Relaxed surfaces of LaLuTi2S2O5 (I4mm)

Miller indices refer to the conventional cell with roughly a = 3.8 Å, c = 23.2 Å. A slab's termination, or an adsorbate's site, needn't be the most stable one. Unless it was free, the lattice is the bulk crystal's, which may come from another functional.

A (001) slab (1 La, 1 Lu, 5 O, 2 S and 2 Ti atoms), relaxed in r2SCAN with the first 2 atoms held:
11
Lattice="3.8093 0 0 0 3.8093 0 0 0 25.1487" pbc="T T F"
O 0 0 12.361
Ti 0 0 14.134
S 0 0 7.755
Lu 1.905 1.905 8.715
O 1.905 0 10.134
O 0 1.905 10.134
Ti 0 0 10.557
O 1.905 0 14.603
O 0 1.905 14.603
La 1.905 1.905 16.293
S 0 0 17.294

A (110) slab (4 La, 4 Lu, 20 O, 8 S and 8 Ti atoms), relaxed in r2SCAN:
44
Lattice="5.3872 0 0 -2.6936 11.6135 0 0 0 26.4144" pbc="T T F"
O 0.957 2.343 8.062
O -0.958 9.279 8.234
La 2.455 3.951 8.958
S -0.187 5.036 9.001
S 2.522 7.168 9.016
O 2.685 11.438 9.12
Ti 3.05 9.642 9.224
Ti 0.147 1.59 9.396
Lu -0.053 7.705 9.394
O 3.957 2.315 10.306
O 1.22 9.276 10.446
O 1.338 2.281 10.652
O -1.439 9.303 10.796
S 2.637 4.906 11.731
O 2.8 0.045 11.847
La -0.051 4.032 11.796
Lu 2.627 7.807 11.828
Ti 2.795 1.809 11.868
Ti 0.172 9.818 11.882
S -0.058 6.986 11.973
O 1.579 9.4 13.036
O 4.125 2.316 13.114
O 1.431 2.316 13.301
O -1.115 9.4 13.379
S 2.636 6.986 14.442
Ti 0.102 1.809 14.546
Ti 2.865 9.818 14.532
O 0.107 0.045 14.568
La 2.642 4.032 14.618
Lu -0.067 7.807 14.587
S -0.057 4.906 14.683
O 1.255 9.303 15.618
O 4.031 2.281 15.762
O -1.474 9.276 15.968
O 1.264 2.315 16.109
Ti 2.84 1.59 17.018
Lu 2.641 7.705 17.02
Ti 0.356 9.642 17.19
O -0.008 11.438 17.295
S 2.507 5.036 17.413
S -0.172 7.168 17.398
La -0.239 3.951 17.456
O 1.735 9.279 18.181
O 3.65 2.343 18.352

A (101) slab (3 La, 3 Lu, 15 O, 6 S and 6 Ti atoms), relaxed in r2SCAN with the first 11 atoms held:
33
Lattice="3.8093 0 0 -1.9047 11.7686 0 0 0 26.1863" pbc="T T F"
O 0 1.91 11.579
La 1.905 3.569 11.851
S 1.905 6.639 12.355
O 0 8.913 12.728
Ti 1.905 9.322 12.795
O 1.905 11.121 13.09
Ti 0 1.102 13.377
O 1.905 1.602 13.459
S 0 4.254 13.894
Lu 0 7.137 14.366
O 1.905 8.605 14.607
O 0 2.794 7.924
La 1.905 4.12 8.134
S 1.905 7.436 8.508
O 0 0.015 9.1
O 0 9.721 9.08
Ti 1.905 9.847 9.17
Ti 0 1.706 9.543
O 1.905 2.279 9.677
S 0 4.95 10.081
Lu 0 7.706 10.511
O 1.905 9.241 10.873
O 0 1.275 15.414
La 1.905 3.051 15.852
S 1.905 5.941 15.889
O 0 8.253 16.427
Ti 1.905 8.66 16.607
Ti 0 0.484 17.043
O 1.905 10.464 16.959
O 1.905 0.844 17.362
Lu 0 6.42 17.765
S 0 3.754 17.887
O 1.905 7.592 18.182

A (100) slab (6 La, 6 Lu, 30 O, 12 S and 12 Ti atoms), relaxed in r2SCAN with the first 22 atoms held:
66
Lattice="3.8093 0 0 0 23.227 0 0 0 25.1633" pbc="T T F"
O 0 2.248 11.629
La 1.905 3.93 11.629
S 1.905 7.041 11.629
O 0 9.345 11.629
Ti 1.905 9.759 11.629
O 1.905 11.582 11.629
Ti 1.905 13.355 11.629
O 0 13.861 11.629
S 1.905 16.549 11.629
Lu 1.905 19.471 11.629
O 0 20.958 11.629
Ti 0 1.741 13.534
O 1.905 2.248 13.534
S 0 4.936 13.534
Lu 0 7.857 13.534
O 1.905 9.345 13.534
O 1.905 13.861 13.534
La 0 15.543 13.534
S 0 18.654 13.534
O 1.905 20.958 13.534
Ti 0 21.372 13.534
O 0 23.195 13.534
S 1.905 16.743 7.601
S 1.905 7.097 7.727
O 1.905 11.516 7.719
O 0 13.724 7.667
O 0 2.544 7.903
La 1.905 3.912 7.865
O 0 9.448 7.878
Ti 1.905 13.258 7.925
O 0 20.551 7.94
Ti 1.905 9.624 7.973
Lu 1.905 19.317 8.169
La 0 15.659 9.473
O 0 23.204 9.529
Lu 0 7.751 9.647
Ti 0 1.759 9.669
O 1.905 2.294 9.696
S 0 4.972 9.68
O 1.905 9.316 9.743
O 1.905 13.836 9.666
Ti 0 21.356 9.652
O 1.905 20.935 9.781
S 0 18.542 9.937
S 1.905 6.928 15.226
O 0 9.322 15.383
O 0 20.93 15.42
O 0 2.222 15.498
Ti 1.905 9.743 15.511
Ti 1.905 13.373 15.495
O 0 13.908 15.467
S 1.905 16.585 15.484
Lu 1.905 19.364 15.516
O 1.905 11.59 15.635
La 1.905 4.045 15.69
Lu 0 7.703 16.994
Ti 0 1.645 17.238
O 1.905 8.937 17.224
Ti 0 21.237 17.19
O 1.905 14.158 17.261
La 0 15.526 17.298
O 1.905 21.062 17.285
S 0 18.71 17.437
O 0 23.13 17.444
O 1.905 2.111 17.496
S 0 5.129 17.563
